Relaxed structures from a DFT study of the CsCl-type RuAl(110) / 28.6 O atoms per nm² / CsCl-type RuAl(110) junction

They can include metastable forms and reference structures, such as a clean host or a free molecule. Learned potentials proposed many of the starting structures, and made any amorphous part.

The stack (Al57O18Ru57), relaxed in r2SCAN under constraints:
132
Lattice="7.3069 0 0 2.4356 8.6113 0 0 0 39" pbc="T T F"
Ru 3.653 0 6.5
Al 6.089 0.861 6.5
Ru 1.218 1.722 6.5
Al 3.653 2.583 6.5
Ru 6.089 3.445 6.5
Al 1.218 4.306 6.5
Ru 3.653 5.167 6.5
Al 6.089 6.028 6.5
Ru 8.525 6.889 6.5
Al 3.653 7.75 6.5
Ru 0 0 8.609
Al 2.436 0.861 8.609
Ru 4.871 1.722 8.609
Al 7.307 2.583 8.609
Ru 2.436 3.445 8.609
Al 4.871 4.306 8.609
Ru 7.307 5.167 8.609
Al 2.436 6.028 8.609
Ru 4.871 6.889 8.609
Al 7.307 7.75 8.609
Al 6.078 0.864 10.662
Ru 1.214 1.733 10.716
Al 3.662 2.563 10.662
Ru 6.081 3.439 10.697
Al 8.498 4.332 10.675
Al 6.093 6.024 10.7
Al 3.682 7.727 10.691
Ru 6.101 8.6 10.726
Ru 3.634 5.146 10.756
Ru 8.536 6.9 10.779
Al 2.418 0.863 12.724
Al 7.289 2.612 12.734
Ru 2.454 3.484 12.846
Al 4.937 4.294 12.76
Ru 7.267 0.033 12.858
Ru 4.851 1.718 12.874
Ru 7.36 5.15 12.946
Al 2.422 6.077 12.886
Ru 4.878 6.876 12.903
Al 7.282 7.721 12.853
Ru 3.453 0.038 14.827
Ru 1.097 1.698 14.843
Ru 6.099 3.321 14.836
Ru 6.006 0.636 14.916
Ru 3.537 2.651 14.929
Ru 3.814 5.206 14.887
Ru 1.387 4.203 14.975
Ru 3.449 7.688 14.955
Al 6.286 6.002 15.172
O 6.949 6.211 16.879
Al 2.591 1.195 16.975
Al 6.989 2.013 17.09
Al 4.579 3.894 17.085
Al 2.54 5.888 17.105
Al 7.623 7.948 17.108
O 6.267 3.615 17.609
O 5.741 0.974 17.78
O 1.603 4.528 17.805
O 4.178 5.546 17.805
O 3.624 2.557 17.93
O 5.871 8.428 17.912
O 1.209 1.79 17.981
O 9.098 7.236 17.992
Al 7.243 4.938 18.311
Al 5.065 6.884 18.59
Al 2.114 3.102 18.942
Al 4.526 1.242 19.129
O 6.356 6.025 19.459
O 3.908 7.626 19.674
Al 9.365 7.859 19.716
O 7.891 3.679 19.939
O 7.604 8.412 19.99
O 2.941 1.557 20.159
O 5.329 2.508 20.185
O 3.056 4.092 20.191
O 7.531 0.815 20.732
O 8.765 6.382 20.662
Al 1.955 0.239 20.938
Al 6.913 2.497 20.946
Al 7.027 6.976 20.889
Al 1.687 4.7 21.145
Al 3.914 2.903 21.205
Ru 5.46 7.536 22.887
Ru 0.481 0.812 23.193
Ru 7.827 3.482 23.192
Ru 5.55 5.021 23.168
Al 3.062 6.827 23.246
Ru 5.239 0.01 23.336
Ru 3.061 1.484 23.291
Ru 3.089 4.233 23.335
Ru 8.008 6.021 23.311
Ru 5.469 2.48 23.364
Ru 1.842 2.56 25.276
Ru 6.747 4.329 25.299
Ru 4.335 6.028 25.293
Al 6.72 6.914 25.331
Ru 9.133 7.782 25.325
Al 4.248 8.583 25.294
Ru 4.272 0.917 25.419
Al 6.762 1.713 25.41
Al 4.293 3.478 25.431
Al 1.886 5.183 25.407
Ru 7.929 6.028 27.441
Ru 5.518 7.8 27.414
Ru 0.659 0.868 27.454
Al 3.053 1.772 27.539
Ru 5.52 2.602 27.451
Al 7.954 3.452 27.505
Ru 3.071 4.326 27.464
Al 5.494 5.203 27.494
Al 3.08 6.901 27.491
Al 7.982 8.604 27.524
Al 1.859 0.017 29.575
Ru 4.295 0.878 29.575
Al 6.73 1.739 29.575
Ru 1.859 2.6 29.575
Al 4.295 3.461 29.575
Ru 6.73 4.322 29.575
Al 1.859 5.184 29.575
Ru 4.295 6.045 29.575
Al 6.73 6.906 29.575
Ru 9.166 7.767 29.575
Al 5.512 0.017 31.684
Ru 0.641 0.878 31.684
Al 3.077 1.739 31.684
Ru 5.512 2.6 31.684
Al 7.948 3.461 31.684
Ru 3.077 4.322 31.684
Al 5.512 5.184 31.684
Ru 7.948 6.045 31.684
Al 3.077 6.906 31.684
Ru 5.512 7.767 31.684

The stack (Al59O18Ru59, net moment 6.1 μB), relaxed in r2SCAN under constraints:
136
Lattice="7.3069 0 0 2.4356 8.6113 0 0 0 39" pbc="T T F"
Ru 3.653 0 6.5
Al 6.089 0.861 6.5
Ru 1.218 1.722 6.5
Al 3.653 2.583 6.5
Ru 6.089 3.445 6.5
Al 1.218 4.306 6.5
Ru 3.653 5.167 6.5
Al 6.089 6.028 6.5
Ru 8.525 6.889 6.5
Al 3.653 7.75 6.5
Ru 0 0 8.609
Al 2.436 0.861 8.609
Ru 4.871 1.722 8.609
Al 7.307 2.583 8.609
Ru 2.436 3.445 8.609
Al 4.871 4.306 8.609
Ru 7.307 5.167 8.609
Al 2.436 6.028 8.609
Ru 4.871 6.889 8.609
Al 7.307 7.75 8.609
Al 6.082 0.858 10.677
Ru 1.225 1.71 10.715
Al 3.663 2.571 10.671
Ru 6.085 3.451 10.712
Al 1.222 4.304 10.658
Al 6.06 6.046 10.657
Al 3.667 7.734 10.684
Ru 3.643 5.163 10.753
Ru 8.518 6.888 10.793
Ru 6.098 8.607 10.753
Al 7.317 2.578 12.693
Al 2.431 0.879 12.793
Ru 2.45 3.445 12.839
Al 4.881 4.28 12.792
Ru 7.259 5.172 12.823
Ru 7.309 0.019 12.877
Ru 4.87 1.73 12.893
Al 2.453 6.05 12.852
Ru 4.885 6.889 12.928
Al 7.313 7.752 12.877
Ru 6.233 3.327 14.842
Ru 8.486 4.441 14.799
Ru 3.629 0.051 14.949
Ru 1.128 1.848 14.874
Ru 3.786 5.159 14.934
Ru 6.1 0.687 14.977
Ru 3.643 2.615 15.012
Ru 3.666 7.887 14.997
Ru 6.245 6.038 15.056
Ru 8.857 6.696 15.57
Al 4.858 3.733 17.003
Al 3.487 6.38 17.072
Al 6.996 7.753 17.146
Al 7.304 0.342 17.231
Al 2.658 1.605 17.162
Al 7.784 4.992 17.189
O 6.425 3.913 18.05
O 3.199 0.046 18.107
O 1.023 1.582 18.095
O 5.745 0.182 18.2
O 1.635 4.12 18.227
O 4.266 5.155 18.156
O 3.918 2.594 18.345
O 7.281 6.344 18.515
O 3.078 7.543 18.511
Al 7.754 3.006 19.125
Al 4.779 1.265 19.247
Al 3.093 4.149 19.318
Al 5.863 5.272 19.317
Al 8.803 7.014 19.409
Al 4.567 8.229 19.52
O 6.249 2.026 20.114
O 5.181 6.709 20.247
O 2.294 5.635 20.275
O 7.117 4.385 20.439
O 3.584 0.779 20.514
O 1.99 3.073 20.452
O 4.599 4.265 20.474
O 1.124 0.477 20.709
O 8.208 8.032 20.731
Al 6.841 0.711 21.453
Al 5.902 3.352 21.465
Al 1.339 4.597 21.462
Al 2.251 1.651 21.588
Al 4.469 5.773 21.69
Al 6.779 8.356 21.876
Ru 5.788 1.739 23.515
Ru 0.858 2.766 23.556
Ru 0.838 0.129 23.72
Al 3.241 3.586 23.726
Ru 5.576 4.422 23.673
Ru 3.057 6.176 23.681
Ru 5.618 7.011 23.686
Ru 3.265 1.024 23.776
Ru 7.949 5.289 23.762
Ru 8.186 7.777 23.893
Ru 6.906 0.977 25.748
Al 2.015 1.883 25.837
Ru 4.485 2.691 25.768
Al 6.861 3.563 25.817
Ru 1.965 4.428 25.796
Al 4.376 5.277 25.81
Ru 6.803 6.191 25.828
Ru 4.447 7.879 25.795
Al 4.467 0.145 25.891
Al 2.01 6.988 25.958
Ru 3.204 0.981 27.922
Ru 0.771 2.698 27.905
Ru 5.659 4.451 27.906
Ru 3.231 6.144 27.935
Ru 8.086 7.882 27.943
Al 0.776 0.127 27.979
Al 5.635 1.865 27.963
Al 3.229 3.556 27.957
Al 8.101 5.28 27.975
Al 5.647 7.025 28.004
Al 4.434 0.126 30.048
Ru 6.87 0.987 30.048
Al 1.999 1.849 30.048
Ru 4.434 2.71 30.048
Al 6.87 3.571 30.048
Ru 1.999 4.432 30.048
Al 4.434 5.293 30.048
Ru 6.87 6.154 30.048
Al 1.999 7.015 30.048
Ru 4.434 7.876 30.048
Al 0.781 0.126 32.157
Ru 3.216 0.987 32.157
Al 5.652 1.849 32.157
Ru 0.781 2.71 32.157
Al 3.216 3.571 32.157
Ru 5.652 4.432 32.157
Al 8.088 5.293 32.157
Ru 3.216 6.154 32.157
Al 5.652 7.015 32.157
Ru 8.088 7.876 32.157

The stack (Al58O18Ru58, net moment 2.9 μB), relaxed in r2SCAN under constraints:
134
Lattice="7.3069 0 0 2.4356 8.6113 0 0 0 39" pbc="T T F"
Ru 3.653 0 6.5
Al 6.089 0.861 6.5
Ru 1.218 1.722 6.5
Al 3.653 2.583 6.5
Ru 6.089 3.445 6.5
Al 1.218 4.306 6.5
Ru 3.653 5.167 6.5
Al 6.089 6.028 6.5
Ru 8.525 6.889 6.5
Al 3.653 7.75 6.5
Ru 0 0 8.609
Al 2.436 0.861 8.609
Ru 4.871 1.722 8.609
Al 7.307 2.583 8.609
Ru 2.436 3.445 8.609
Al 4.871 4.306 8.609
Ru 7.307 5.167 8.609
Al 2.436 6.028 8.609
Ru 4.871 6.889 8.609
Al 7.307 7.75 8.609
Ru 3.66 0.002 10.723
Al 6.078 0.874 10.674
Ru 1.209 1.717 10.729
Al 3.67 2.557 10.652
Ru 6.069 3.456 10.733
Al 8.5 4.323 10.661
Al 6.084 6.037 10.689
Ru 8.549 6.906 10.748
Al 3.677 7.728 10.683
Ru 3.652 5.137 10.767
Al 2.427 0.845 12.76
Al 7.269 2.606 12.757
Ru 2.459 3.399 12.788
Ru 7.349 5.151 12.843
Al 2.466 6.003 12.849
Al 7.284 7.741 12.778
Ru 7.289 0.004 12.862
Ru 4.864 1.75 12.913
Al 4.907 4.342 12.898
Ru 4.837 6.907 12.886
Ru 1.24 1.867 14.83
Ru 3.664 0.088 14.851
Ru 3.654 2.828 14.924
Ru 6.249 3.47 14.946
Ru 1.487 4.347 14.868
Al 6.137 6.057 14.898
Ru 8.5 6.884 14.89
Ru 6.186 0.813 14.984
Ru 3.596 7.937 14.989
Ru 3.769 5.428 15.471
Al 2.732 1.239 16.982
Al 7.383 8.07 17.049
Al 6.998 1.708 17.252
Al 4.746 3.855 17.261
Al 2.099 5.897 17.37
Al 4.6 6.772 17.557
O 6.468 3.366 17.706
O 7.685 6.443 17.707
O 5.667 8.23 17.732
O 1.289 1.621 18.045
O 3.648 2.592 18.009
O 5.82 0.633 18.14
O 1.606 4.454 18.342
Al 7.167 4.896 18.483
O 5.232 5.279 18.479
O 3.083 6.954 18.498
Al 2.152 2.914 18.917
Al 5.488 0.599 19.864
Al 5.248 5.214 20.314
O 7.002 5.159 20.289
Al 2.97 7.25 20.301
O 8.49 7.682 20.429
O 1.773 2.915 20.624
O 4.749 6.827 20.614
O 6.334 1.938 20.69
O 3.986 0.919 20.76
O 4.313 3.835 20.865
O 1.162 0.227 21.076
O 2.325 5.702 21.121
Al 7.916 6.273 21.421
Al 0.612 1.857 21.529
Al 5.307 8.293 21.548
Al 4.892 2.316 21.745
Al 2.68 4.074 21.705
Ru 6.488 6.953 23.502
Ru 1.513 0.216 23.822
Ru 4.1 0.889 23.849
Ru 1.583 2.848 23.778
Ru 6.596 4.426 23.751
Ru 6.497 1.891 23.907
Ru 4.114 3.63 23.884
Ru 1.721 5.422 23.872
Al 4.077 6.243 23.851
Ru 8.738 8.012 23.908
Ru 2.894 1.959 25.857
Ru 7.785 3.718 25.875
Ru 5.364 5.423 25.872
Al 7.746 6.304 25.907
Ru 2.846 7.171 25.921
Al 5.278 7.981 25.885
Ru 5.301 0.311 25.983
Al 0.478 1.115 25.991
Al 5.327 2.877 25.994
Al 2.919 4.579 25.972
Ru 1.69 0.264 28.026
Ru 6.55 1.998 28.024
Ru 4.102 3.717 28.035
Ru 1.654 5.42 28.014
Ru 6.554 7.192 27.991
Al 4.089 1.162 28.114
Al 1.679 2.845 28.081
Al 6.524 4.596 28.072
Al 4.116 6.292 28.071
Al 9.01 8.001 28.103
Ru 5.327 0.272 30.15
Al 0.456 1.133 30.15
Ru 2.891 1.994 30.15
Al 5.327 2.855 30.15
Ru 7.762 3.716 30.15
Al 2.891 4.577 30.15
Ru 5.327 5.439 30.15
Al 7.762 6.3 30.15
Ru 2.891 7.161 30.15
Al 5.327 8.022 30.15
Ru 1.673 0.272 32.259
Al 4.109 1.133 32.259
Ru 6.545 1.994 32.259
Al 1.673 2.855 32.259
Ru 4.109 3.716 32.259
Al 6.545 4.577 32.259
Ru 1.673 5.439 32.259
Al 4.109 6.3 32.259
Ru 6.545 7.161 32.259
Al 8.98 8.022 32.259

The stack (Al58O18Ru58, net moment 6.4 μB), relaxed in r2SCAN under constraints:
134
Lattice="7.3069 0 0 2.4356 8.6113 0 0 0 39" pbc="T T F"
Ru 3.653 0 6.5
Al 6.089 0.861 6.5
Ru 1.218 1.722 6.5
Al 3.653 2.583 6.5
Ru 6.089 3.445 6.5
Al 1.218 4.306 6.5
Ru 3.653 5.167 6.5
Al 6.089 6.028 6.5
Ru 8.525 6.889 6.5
Al 3.653 7.75 6.5
Ru 0 0 8.609
Al 2.436 0.861 8.609
Ru 4.871 1.722 8.609
Al 7.307 2.583 8.609
Ru 2.436 3.445 8.609
Al 4.871 4.306 8.609
Ru 7.307 5.167 8.609
Al 2.436 6.028 8.609
Ru 4.871 6.889 8.609
Al 7.307 7.75 8.609
Al 6.084 0.869 10.692
Ru 1.222 1.728 10.728
Al 3.658 2.58 10.688
Ru 6.083 3.448 10.73
Al 8.525 4.308 10.682
Ru 3.665 5.162 10.737
Al 6.104 6.02 10.678
Ru 8.522 6.893 10.726
Al 3.648 7.755 10.668
Ru 6.09 8.609 10.744
Al 7.284 2.58 12.743
Al 2.43 6.027 12.733
Al 2.412 0.87 12.772
Al 4.881 4.297 12.812
Al 7.331 7.75 12.801
Ru 4.839 1.733 12.94
Ru 2.431 3.443 12.931
Ru 7.323 5.152 12.926
Ru 4.883 6.883 12.867
Ru 2.443 8.596 12.893
Ru 3.642 0.114 14.907
Ru 1.148 1.718 14.874
Ru 6.125 3.409 14.91
Ru 3.602 5.275 14.879
Ru 6.125 6.158 14.932
Ru 8.615 6.812 14.902
Ru 6.06 0.763 15.014
Ru 3.752 7.751 14.968
Ru 3.608 2.718 15.054
Ru 1.267 4.19 15.056
Al 5.298 4.775 16.878
Al 2.349 1.163 17.021
Al 7.288 7.622 17.189
Al 6.41 1.946 17.277
Al 2.217 5.388 17.338
O 6.415 6.007 17.882
O 8.936 7.015 17.867
O 5.569 8.362 17.88
O 3.893 5.166 18.041
O 0.71 1.357 18.126
O 5.839 3.482 18.173
O 1.224 4.174 18.223
O 5.52 0.612 18.311
O 3.22 2.272 18.304
Al 5.124 6.808 18.977
Al 9.525 8.371 18.969
Al 1.655 2.658 19.244
Al 7.065 4.703 19.158
Al 3.931 0.798 19.334
Al 4.322 3.839 19.322
O 3.646 7.5 19.639
O 5.437 5.217 20.076
O 6.296 7.748 20.123
O 4.804 2.251 20.389
O 7.542 3.183 20.357
O 2.786 3.805 20.382
O 2.376 1.291 20.463
O 7.914 5.698 20.464
O 7.006 0.48 20.66
Al 3.828 8.467 21.189
Al 6.416 2.034 21.293
Al 6.468 6.427 21.321
Al 1.347 4.435 21.458
Al 3.37 2.456 21.598
Ru 4.807 7.177 23.261
Ru 7.275 0.357 23.53
Al 5.025 4.609 23.525
Al 2.392 6.426 23.524
Ru 2.548 1.066 23.602
Ru 4.973 2.094 23.601
Ru 7.474 2.939 23.556
Ru 2.564 3.84 23.581
Ru 7.354 5.552 23.566
Ru 7.157 8.172 23.621
Ru 1.359 2.091 25.63
Ru 6.233 3.817 25.65
Ru 3.752 5.589 25.611
Al 6.139 6.422 25.631
Ru 8.552 7.317 25.638
Al 3.697 8.111 25.596
Ru 3.743 0.454 25.717
Al 6.219 1.257 25.687
Al 3.79 3.041 25.701
Al 8.642 4.727 25.685
Ru 0.124 0.415 27.739
Ru 7.395 5.58 27.738
Ru 4.992 7.344 27.721
Ru 4.977 2.124 27.751
Al 7.403 3.007 27.805
Ru 2.529 3.852 27.756
Al 4.952 4.74 27.786
Al 2.556 6.433 27.784
Al 7.45 8.144 27.828
Al 2.528 1.302 27.852
Ru 3.759 0.417 29.876
Al 6.195 1.278 29.876
Ru 1.323 2.139 29.876
Al 3.759 3 29.876
Ru 6.195 3.861 29.876
Al 8.63 4.722 29.876
Ru 3.759 5.583 29.876
Al 6.195 6.445 29.876
Ru 8.63 7.306 29.876
Al 3.759 8.167 29.876
Ru 7.412 0.417 31.986
Al 2.541 1.278 31.986
Ru 4.977 2.139 31.986
Al 7.412 3 31.986
Ru 2.541 3.861 31.986
Al 4.977 4.722 31.986
Ru 7.412 5.583 31.986
Al 2.541 6.445 31.986
Ru 4.977 7.306 31.986
Al 7.412 8.167 31.986

One of the parted halves (Al37O18Ru29), relaxed in r2SCAN with the first 20 atoms held:
84
Lattice="7.3069 0 0 2.4356 8.6113 0 0 0 39" pbc="T T F"
Al 4.434 0.126 30.048
Ru 6.87 0.987 30.048
Al 1.999 1.849 30.048
Ru 4.434 2.71 30.048
Al 6.87 3.571 30.048
Ru 1.999 4.432 30.048
Al 4.434 5.293 30.048
Ru 6.87 6.154 30.048
Al 1.999 7.015 30.048
Ru 4.434 7.876 30.048
Al 0.781 0.126 32.157
Ru 3.216 0.987 32.157
Al 5.652 1.849 32.157
Ru 0.781 2.71 32.157
Al 3.216 3.571 32.157
Ru 5.652 4.432 32.157
Al 8.088 5.293 32.157
Ru 3.216 6.154 32.157
Al 5.652 7.015 32.157
Ru 8.088 7.876 32.157
O 5.723 3.962 17.251
O 6.548 6.925 17.438
O 4.859 1.182 17.452
Al 6.757 5.245 17.785
Al 5.958 2.42 17.951
O 8.499 5.003 17.971
O 9.332 7.912 18.02
Al 7.602 8.185 17.964
O 7.678 2.119 18.191
O 3.928 5.962 18.402
O 2.373 0.153 18.454
O 3.079 3.094 18.458
Al 2.269 6.269 18.662
Al 0.722 0.475 18.795
Al 1.433 3.436 18.81
Al 3.66 1.416 18.997
Al 4.485 4.315 19.012
Al 5.364 7.053 19.03
O 6.043 5.298 19.385
O 5.203 2.622 19.574
O 6.999 8.385 19.618
O 1.962 6.44 20.369
O 0.488 0.499 20.517
O 8.356 3.767 20.488
O 3.118 1.563 20.75
O 3.795 4.42 20.754
O 5.09 7.205 20.788
Al 4.494 2.703 21.436
Al 2.101 4.994 21.515
Al 6.433 8.31 21.481
Al 9.504 7.795 21.601
Al 1.583 1.347 21.804
Al 4.758 5.747 21.797
Al 7.113 3.655 21.868
Ru 5.799 1.83 23.367
Ru 7.954 7.955 23.487
Ru 7.955 5.375 23.638
Ru 3.12 6.103 23.62
Ru 3.256 0.965 23.748
Ru 5.577 4.396 23.675
Ru 0.81 0.01 23.774
Ru 0.905 2.698 23.782
Ru 5.626 7.035 23.833
Al 3.215 3.54 23.87
Ru 6.905 0.989 25.747
Ru 4.532 2.654 25.759
Ru 1.917 4.49 25.785
Al 4.378 5.237 25.837
Ru 6.814 6.146 25.836
Al 9.244 7.042 25.809
Al 4.465 0.134 25.857
Al 2.062 1.873 25.892
Al 6.866 3.561 25.86
Ru 4.432 7.861 25.875
Ru 3.22 0.977 27.928
Ru 0.784 2.707 27.926
Al 3.226 3.57 27.944
Ru 5.649 4.437 27.922
Ru 3.219 6.175 27.901
Ru 8.085 7.872 27.92
Al 0.754 0.149 27.989
Al 5.65 1.852 27.972
Al 8.101 5.283 27.991
Al 5.661 7.008 28.013

One of the parted halves (Al22ORu30), relaxed in r2SCAN with the first 20 atoms held:
53
Lattice="7.3069 0 0 2.4356 8.6113 0 0 0 39" pbc="T T F"
Ru 3.653 0 6.5
Al 6.089 0.861 6.5
Ru 1.218 1.722 6.5
Al 3.653 2.583 6.5
Ru 6.089 3.445 6.5
Al 1.218 4.306 6.5
Ru 3.653 5.167 6.5
Al 6.089 6.028 6.5
Ru 8.525 6.889 6.5
Al 3.653 7.75 6.5
Ru 0 0 8.609
Al 2.436 0.861 8.609
Ru 4.871 1.722 8.609
Al 7.307 2.583 8.609
Ru 2.436 3.445 8.609
Al 4.871 4.306 8.609
Ru 7.307 5.167 8.609
Al 2.436 6.028 8.609
Ru 4.871 6.889 8.609
Al 7.307 7.75 8.609
Al 6.089 0.861 10.709
Ru 1.215 1.728 10.716
Al 3.657 2.582 10.683
Ru 6.095 3.436 10.716
Al 8.516 4.318 10.694
Ru 3.654 5.167 10.728
Al 6.098 6.016 10.694
Ru 8.518 6.899 10.717
Al 3.649 7.753 10.683
Ru 6.092 8.606 10.716
Al 2.435 0.862 12.722
Al 4.925 4.279 12.727
Al 2.382 6.057 12.726
Al 7.299 2.575 12.766
Al 7.315 7.762 12.768
Ru 2.419 3.434 12.926
Ru 4.889 6.902 12.925
Ru 4.854 1.743 12.966
Ru 7.308 5.168 12.989
Ru 2.453 8.593 12.967
Ru 3.654 5.171 14.657
Ru 3.635 0.088 14.823
Ru 1.235 1.644 14.821
Ru 6.114 3.428 14.929
Ru 8.505 6.907 14.931
Ru 6.087 0.863 15.019
Ru 3.509 2.666 15.083
Ru 1.26 4.183 15.071
Ru 6.054 6.156 15.068
Ru 3.802 7.676 15.083
Al 4.754 4.449 16.761
Al 2.56 5.892 16.764
O 3.659 5.171 17.897

One of the parted halves (Al37O17Ru29), relaxed in r2SCAN with the first 20 atoms held:
83
Lattice="7.3069 0 0 2.4356 8.6113 0 0 0 39" pbc="T T F"
Al 4.434 0.126 30.048
Ru 6.87 0.987 30.048
Al 1.999 1.849 30.048
Ru 4.434 2.71 30.048
Al 6.87 3.571 30.048
Ru 1.999 4.432 30.048
Al 4.434 5.293 30.048
Ru 6.87 6.154 30.048
Al 1.999 7.015 30.048
Ru 4.434 7.876 30.048
Al 0.781 0.126 32.157
Ru 3.216 0.987 32.157
Al 5.652 1.849 32.157
Ru 0.781 2.71 32.157
Al 3.216 3.571 32.157
Ru 5.652 4.432 32.157
Al 8.088 5.293 32.157
Ru 3.216 6.154 32.157
Al 5.652 7.015 32.157
Ru 8.088 7.876 32.157
O 7.833 8.017 17.449
O 6.942 5.061 17.535
O 6.224 2.247 17.619
Al 6.727 6.746 17.914
O 2.462 6.072 18.024
Al 5.154 0.989 18.115
O 1.465 3.223 18.067
O 0.794 0.337 18.236
Al 5.942 3.83 18.277
O 5.089 7.087 18.314
O 3.509 1.367 18.399
O 4.257 4.099 18.454
Al 8.526 4.92 18.597
Al 9.292 7.699 18.721
Al 7.655 1.961 18.824
Al 2.932 2.961 18.985
Al 3.893 5.832 19.114
Al 2.354 0.079 19.166
O 7.723 6.415 19.434
O 5.992 0.631 19.704
O 6.833 3.383 19.818
O 1.784 1.651 20.128
O 2.439 4.397 20.096
O 3.087 7.257 20.156
O 5.165 5.597 20.42
O 6.07 8.294 20.524
Al 6.649 6.598 20.86
Al 4.995 0.649 21.305
Al 6.699 3.45 21.638
Al 1.967 4.502 21.815
Al 2.422 7.362 21.81
Al 1.753 1.46 21.892
Al 4.669 5.42 22.089
Ru 7.59 5.723 22.934
Ru 5.813 1.801 23.355
Ru 0.925 2.952 23.594
Ru 0.79 0.121 23.67
Ru 3.022 5.969 23.707
Ru 5.51 7.116 23.709
Ru 3.31 0.946 23.756
Al 3.423 3.424 23.812
Ru 8.031 7.939 23.81
Ru 5.737 4.336 23.867
Ru 6.907 1.022 25.734
Ru 6.829 6.17 25.702
Al 2.038 1.89 25.814
Ru 4.534 2.636 25.833
Ru 1.94 4.48 25.75
Ru 4.378 7.884 25.806
Al 4.439 0.121 25.924
Al 6.905 3.557 25.936
Al 4.414 5.251 25.879
Al 9.256 7.04 25.887
Ru 3.195 0.985 27.934
Ru 0.799 2.693 27.95
Al 3.209 3.585 27.915
Ru 5.651 4.433 27.949
Ru 3.224 6.169 27.929
Ru 8.089 7.877 27.95
Al 0.758 0.135 27.971
Al 5.657 1.846 27.983
Al 8.092 5.289 27.96
Al 5.669 7.002 27.95

One of the parted halves (Al22Ru30), relaxed in r2SCAN with the first 20 atoms held:
52
Lattice="7.3069 0 0 2.4356 8.6113 0 0 0 39" pbc="T T F"
Ru 3.653 0 6.5
Al 6.089 0.861 6.5
Ru 1.218 1.722 6.5
Al 3.653 2.583 6.5
Ru 6.089 3.445 6.5
Al 1.218 4.306 6.5
Ru 3.653 5.167 6.5
Al 6.089 6.028 6.5
Ru 8.525 6.889 6.5
Al 3.653 7.75 6.5
Ru 0 0 8.609
Al 2.436 0.861 8.609
Ru 4.871 1.722 8.609
Al 7.307 2.583 8.609
Ru 2.436 3.445 8.609
Al 4.871 4.306 8.609
Ru 7.307 5.167 8.609
Al 2.436 6.028 8.609
Ru 4.871 6.889 8.609
Al 7.307 7.75 8.609
Ru 3.649 0.013 10.71
Al 6.09 0.863 10.692
Ru 1.225 1.713 10.71
Al 3.649 2.594 10.705
Ru 6.09 3.448 10.71
Al 1.225 4.302 10.699
Ru 3.654 5.169 10.717
Al 6.085 6.036 10.7
Ru 8.527 6.89 10.711
Al 3.662 7.742 10.704
Al 7.317 2.58 12.688
Al 4.884 4.306 12.725
Al 2.428 6.037 12.728
Al 7.299 7.764 12.688
Al 2.439 0.867 12.77
Ru 0.015 0.014 12.976
Ru 4.866 1.715 12.98
Ru 2.435 3.446 12.995
Ru 7.311 5.172 12.98
Ru 4.878 6.899 12.996
Ru 1.181 1.823 14.801
Ru 6.143 3.381 14.775
Ru 3.657 5.172 14.752
Ru 8.465 6.97 14.777
Ru 6.126 8.534 14.804
Ru 6.109 0.862 15.08
Ru 3.655 2.474 15.116
Ru 8.453 4.404 15.136
Ru 6.169 5.941 15.136
Ru 3.657 7.87 15.113
Al 4.775 4.224 16.688
Al 2.536 6.124 16.683

One of the parted halves (Al37O18Ru29), relaxed in r2SCAN with the first 20 atoms held:
84
Lattice="7.3069 0 0 2.4356 8.6113 0 0 0 39" pbc="T T F"
Al 4.434 0.126 30.048
Ru 6.87 0.987 30.048
Al 1.999 1.849 30.048
Ru 4.434 2.71 30.048
Al 6.87 3.571 30.048
Ru 1.999 4.432 30.048
Al 4.434 5.293 30.048
Ru 6.87 6.154 30.048
Al 1.999 7.015 30.048
Ru 4.434 7.876 30.048
Al 0.781 0.126 32.157
Ru 3.216 0.987 32.157
Al 5.652 1.849 32.157
Ru 0.781 2.71 32.157
Al 3.216 3.571 32.157
Ru 5.652 4.432 32.157
Al 8.088 5.293 32.157
Ru 3.216 6.154 32.157
Al 5.652 7.015 32.157
Ru 8.088 7.876 32.157
Al 1.994 4.821 16.81
O 4.535 0.377 17.844
O 6.087 5.935 17.986
O 5.35 3.311 18.137
Al 5.932 7.637 18.196
O 4.21 7.983 18.227
O 8.178 4.203 18.306
O 8.722 6.963 18.302
O 3.243 5.094 18.448
Al 4.322 1.97 18.511
O 7.169 1.29 18.608
O 2.626 2.321 18.572
Al 1.533 0.967 18.979
Al 6.928 3.016 18.989
Al 4.974 4.885 18.953
Al 7.561 5.801 19.133
Al 3.03 6.835 19.11
Al 8.301 8.6 19.268
Al 2.255 3.883 19.594
O 6.787 7.451 19.891
O 5.086 1.506 20.095
O 6.402 4.474 20.083
O 4.441 6.273 20.278
O 9.532 7.88 20.415
O 0.943 2.818 20.513
O 8.737 5.369 20.542
O 2.218 0.519 20.55
O 3.748 3.741 20.67
Al 5.507 7.673 21.205
Al 4.512 2.268 21.63
Al 7.406 4.162 21.638
Al 1.565 1.604 21.842
Al 4.273 5.189 21.772
Al 9.109 6.789 21.794
Ru 3.293 1.003 23.569
Ru 5.602 4.344 23.616
Ru 5.627 6.977 23.584
Ru 0.715 0.073 23.709
Ru 5.907 1.756 23.681
Ru 7.986 5.402 23.729
Ru 3.162 6.116 23.737
Ru 7.921 8 23.701
Ru 8.097 2.819 23.794
Al 3.174 3.549 23.818
Ru 4.42 7.856 25.746
Ru 6.92 0.953 25.824
Al 2.06 1.839 25.81
Ru 4.495 2.668 25.765
Ru 1.97 4.453 25.837
Ru 6.806 6.172 25.805
Al 9.251 7.012 25.847
Al 4.395 0.14 25.885
Al 6.854 3.587 25.891
Al 4.422 5.244 25.854
Ru 3.208 0.985 27.929
Ru 0.786 2.689 27.91
Ru 5.654 4.447 27.93
Ru 3.217 6.156 27.917
Ru 8.084 7.878 27.917
Al 0.794 0.108 27.986
Al 5.637 1.864 27.981
Al 3.229 3.563 27.965
Al 8.089 5.287 27.981
Al 5.638 7.025 27.987
